Relaxed structures: F-43m GaP(100) on Pm-3m SrTiO3(100)

2 cells of GaP(100) on 2 of SrTiO3(100), with [001] along [011]; the film is strained by +1.5% and +1.5% in the plane and −1.5% along its normal. The learned potential PET-MAD placed the film on the substrate, for up to three pairs of terminations. DFT then relaxed up to 6 Å on each side of the interface, with the rest of the substrate held and the rest of the film rigid, and the same atoms of each slab alone.

The interface (14 Ga, 30 O, 14 P, 10 Sr and 10 Ti atoms), relaxed in r2SCAN+rVV10:
78
Lattice="3.902 3.902 0 -3.902 3.902 0 0 0 50.4" pbc="T T F"
O 1.948 1.948 6.947
O 1.948 5.85 6.947
Sr -3.898 3.904 7.156
Sr 0.004 3.904 7.156
Ti -1.95 1.952 8.848
Ti 1.952 1.952 8.848
O -0.001 1.949 8.893
O -1.952 3.9 8.892
O 1.95 3.9 8.892
O -0.001 5.851 8.893
O 1.95 1.949 10.859
Sr -3.9 3.903 10.901
Sr 0.002 3.903 10.901
O 1.95 5.851 10.859
Ti -1.951 1.951 12.794
O 0 1.951 12.794
Ti 1.951 1.951 12.794
O -1.951 3.902 12.794
O 1.951 3.902 12.794
O 0 5.853 12.794
Sr 0 0 14.745
O -1.951 1.951 14.745
O 1.951 1.951 14.745
Sr 0 3.902 14.745
Ti -1.951 1.951 16.696
O 0 1.951 16.696
Ti 1.951 1.951 16.696
O -1.951 3.902 16.696
O 1.951 3.902 16.696
O 0 5.853 16.696
Sr 0 0 18.647
O -1.951 1.951 18.647
O 1.951 1.951 18.647
Sr 0 3.902 18.647
O 1.927 3.897 20.529
O 0.014 1.908 20.588
Ti 1.918 1.97 20.586
O 0.013 5.883 20.588
Ti 1.919 5.857 20.587
O -1.901 3.896 20.659
O 1.978 2.083 22.541
O 1.977 5.716 22.54
Sr -0.003 3.906 22.568
Sr 3.827 3.905 22.572
O -1.944 3.902 24.241
Ti 1.837 1.858 24.43
O 0.045 1.964 24.42
O 0.045 5.841 24.42
Ti 1.837 5.948 24.43
O 2.017 3.902 24.644
Ga 2.075 3.902 26.514
P -1.861 2.162 27.145
P -1.861 5.642 27.145
Ga 0.094 1.958 28.511
Ga 0.094 5.846 28.511
P -3.83 3.902 29.858
P 0.096 3.902 29.868
Ga -1.87 3.902 31.193
Ga 2.038 3.902 31.208
P -1.866 1.951 32.542
P -1.866 5.853 32.542
Ga 0.085 1.951 33.88
Ga 0.085 5.853 33.88
P -3.817 3.902 35.219
P 0.085 3.902 35.219
Ga -1.866 3.902 36.558
Ga 2.036 3.902 36.558
P -1.866 1.951 37.897
P -1.866 5.853 37.897
Ga 0.086 1.956 39.234
Ga 0.084 5.859 39.235
P -3.817 3.909 40.566
P 0.084 3.906 40.563
Ga -1.866 3.908 41.932
Ga 2.036 3.908 41.928
P -1.643 5.863 43.359
P 1.802 5.858 43.357
Ga 0.08 1.955 43.486

The strained slab of F-43m GaP(100) alone (14 Ga and 14 P atoms), relaxed in r2SCAN+rVV10:
28
Lattice="3.902 3.902 0 -3.902 3.902 0 0 0 30.24" pbc="T T F"
Ga 2.034 3.903 6.789
P -1.867 2.18 6.964
P -1.866 5.627 6.965
Ga 0.084 1.951 8.4
Ga 0.085 5.853 8.4
P -3.815 3.902 9.761
P 0.081 3.902 9.761
Ga -1.867 3.901 11.102
Ga 2.035 3.901 11.099
P -1.868 1.95 12.44
P -1.868 5.852 12.44
Ga 0.083 1.95 13.779
Ga 0.083 5.852 13.779
P -3.819 3.901 15.117
P 0.083 3.901 15.117
Ga -1.868 3.901 16.456
Ga 2.034 3.901 16.456
P -1.868 1.95 17.795
P -1.868 5.852 17.795
Ga 0.084 1.955 19.132
Ga 0.082 5.859 19.133
P -3.819 3.908 20.464
P 0.082 3.905 20.461
Ga -1.868 3.908 21.83
Ga 2.034 3.908 21.826
P -1.645 5.862 23.257
P 1.8 5.858 23.255
Ga 0.078 1.955 23.384

The interface (14 Ga, 30 O, 14 P, 10 Sr and 10 Ti atoms), relaxed in r2SCAN+rVV10:
78
Lattice="3.902 3.902 0 -3.902 3.902 0 0 0 50.4" pbc="T T F"
O 0.046 1.98 6.907
O -1.913 3.937 6.901
O 1.989 3.937 6.901
O 0.046 5.881 6.907
Ti 1.89 1.905 6.994
Ti 1.89 5.806 6.994
Sr -0.035 3.886 8.735
Sr 3.867 3.886 8.735
O -1.932 1.957 8.835
O -1.932 5.859 8.835
Ti 1.908 1.948 10.803
O 0.022 1.952 10.785
O -1.923 3.902 10.786
O 1.979 3.902 10.786
Ti 1.908 5.85 10.803
O 0.022 5.854 10.785
Sr 0 0 12.725
O -1.951 1.951 12.725
O 1.951 1.951 12.725
Sr 0 3.902 12.725
Ti -1.951 1.951 14.676
O 0 1.951 14.676
Ti 1.951 1.951 14.676
O -1.951 3.902 14.676
O 1.951 3.902 14.676
O 0 5.853 14.676
Sr 0 0 16.627
O -1.951 1.951 16.627
O 1.951 1.951 16.627
Sr 0 3.902 16.627
Ti -1.951 1.951 18.578
O 0 1.951 18.578
Ti 1.951 1.951 18.578
O -1.951 3.902 18.578
O 1.951 3.902 18.578
O 0 5.853 18.578
Sr -3.89 3.902 20.503
Sr 0.012 3.906 20.503
O -1.94 5.853 20.503
O 1.915 5.851 20.539
Ti -1.907 1.954 22.438
O -0.028 1.972 22.439
O -1.958 3.88 22.481
O 1.984 3.923 22.487
O 0.023 5.833 22.562
Ti -1.919 5.855 22.558
O 1.803 1.947 24.343
Sr -3.831 3.892 24.327
Sr 0.073 3.912 24.329
O -1.919 1.953 24.588
Ga -1.646 1.952 26.469
P 2.433 3.714 27.162
P -1.469 4.092 27.163
Ga -3.437 3.926 28.566
Ga 0.465 3.88 28.566
P 0.487 1.952 29.927
P 0.493 5.854 29.894
Ga -1.471 1.952 31.25
Ga -1.452 5.854 31.246
P -1.466 3.903 32.589
P 2.436 3.903 32.589
Ga -3.417 3.903 33.928
Ga 0.485 3.903 33.928
P 0.485 1.952 35.267
P 0.485 5.854 35.267
Ga -1.466 1.952 36.606
Ga -1.466 5.854 36.606
P -1.466 3.903 37.945
P 2.436 3.903 37.945
Ga -3.417 3.909 39.282
Ga 0.487 3.907 39.282
P 0.485 1.958 40.613
P 0.484 5.858 40.61
Ga -1.465 1.958 41.976
Ga -1.465 5.86 41.98
P -1.699 3.908 43.405
P 2.659 3.913 43.407
Ga 0.481 3.907 43.533

The interface (14 Ga, 30 O, 14 P, 10 Sr and 10 Ti atoms), relaxed in r2SCAN+rVV10:
78
Lattice="3.902 3.902 0 -3.902 3.902 0 0 0 51.84" pbc="T T F"
O 0.046 1.98 6.804
O -1.913 3.937 6.798
O 1.989 3.937 6.798
O 0.046 5.881 6.804
Ti 1.89 1.905 6.892
Ti 1.89 5.806 6.892
Sr -0.035 3.886 8.632
Sr 3.867 3.886 8.632
O -1.932 1.957 8.733
O -1.932 5.859 8.733
Ti 1.908 1.948 10.7
O 0.022 1.952 10.683
O -1.923 3.902 10.684
O 1.979 3.902 10.684
Ti 1.908 5.85 10.7
O 0.022 5.854 10.683
Sr 0 0 12.622
O -1.951 1.951 12.622
O 1.951 1.951 12.622
Sr 0 3.902 12.622
Ti -1.951 1.951 14.573
O 0 1.951 14.573
Ti 1.951 1.951 14.573
O -1.951 3.902 14.573
O 1.951 3.902 14.573
O 0 5.853 14.573
Sr 0 0 16.524
O -1.951 1.951 16.524
O 1.951 1.951 16.524
Sr 0 3.902 16.524
Ti -1.951 1.951 18.475
O 0 1.951 18.475
Ti 1.951 1.951 18.475
O -1.951 3.902 18.475
O 1.951 3.902 18.475
O 0 5.853 18.475
O 1.963 2.005 20.413
Sr 0.004 3.905 20.41
Sr 3.901 3.902 20.407
O 1.921 5.782 20.444
Ti -1.93 1.962 22.307
O -1.998 3.879 22.287
O -0.033 2.006 22.359
O 1.991 3.94 22.545
Ti -1.94 5.842 22.485
O 0.021 5.814 22.464
Sr -3.848 3.864 24.27
Sr 0.002 3.883 24.287
O -2.057 5.698 24.267
O -1.897 2.281 24.52
P 2.04 5.4 26.018
Ga -0.026 5.913 27.179
Ga -0.11 2.029 27.446
P -3.782 3.932 28.648
P 0.132 4.011 28.649
Ga 2.075 3.935 30.02
Ga -1.833 3.968 30.01
P -1.832 2.004 31.347
P -1.83 5.902 31.385
Ga 0.119 2.006 32.704
Ga 0.119 5.908 32.704
P -3.783 3.957 34.043
P 0.119 3.957 34.043
Ga -1.832 3.957 35.382
Ga 2.07 3.957 35.382
P -1.832 2.006 36.721
P -1.832 5.908 36.721
Ga 0.119 2.006 38.06
Ga 0.119 5.908 38.06
P -3.785 3.957 39.378
P 0.116 3.957 39.406
Ga -1.862 3.961 40.731
Ga 2.095 3.961 40.727
P -1.833 2.009 42.087
P -1.836 5.913 42.09
Ga 0.116 2.492 43.343
Ga 0.119 5.429 43.338
P 0.077 3.964 45.023

The strained slab of F-43m GaP(100) alone (14 Ga and 14 P atoms), relaxed in r2SCAN+rVV10:
28
Lattice="3.902 3.902 0 -3.902 3.902 0 0 0 33.6" pbc="T T F"
P -1.879 1.958 7.151
Ga -0.43 1.998 8.828
Ga 0.575 5.9 8.828
P -3.827 3.949 10.086
P 0.068 3.949 10.085
Ga 2.022 3.928 11.443
Ga -1.88 3.966 11.449
P -1.88 1.996 12.781
P -1.88 5.9 12.795
Ga 0.071 1.999 14.126
Ga 0.071 5.901 14.126
P -3.831 3.95 15.465
P 0.071 3.95 15.465
Ga -1.88 3.95 16.804
Ga 2.022 3.95 16.804
P -1.88 1.999 18.143
P -1.88 5.901 18.143
Ga 0.071 1.999 19.482
Ga 0.071 5.901 19.482
P -3.834 3.949 20.8
P 0.068 3.95 20.828
Ga 2.046 3.954 22.149
Ga -1.91 3.954 22.153
P -1.882 2.001 23.509
P -1.885 5.906 23.512
Ga 0.068 2.485 24.765
Ga 0.07 5.422 24.76
P 0.029 3.957 26.445
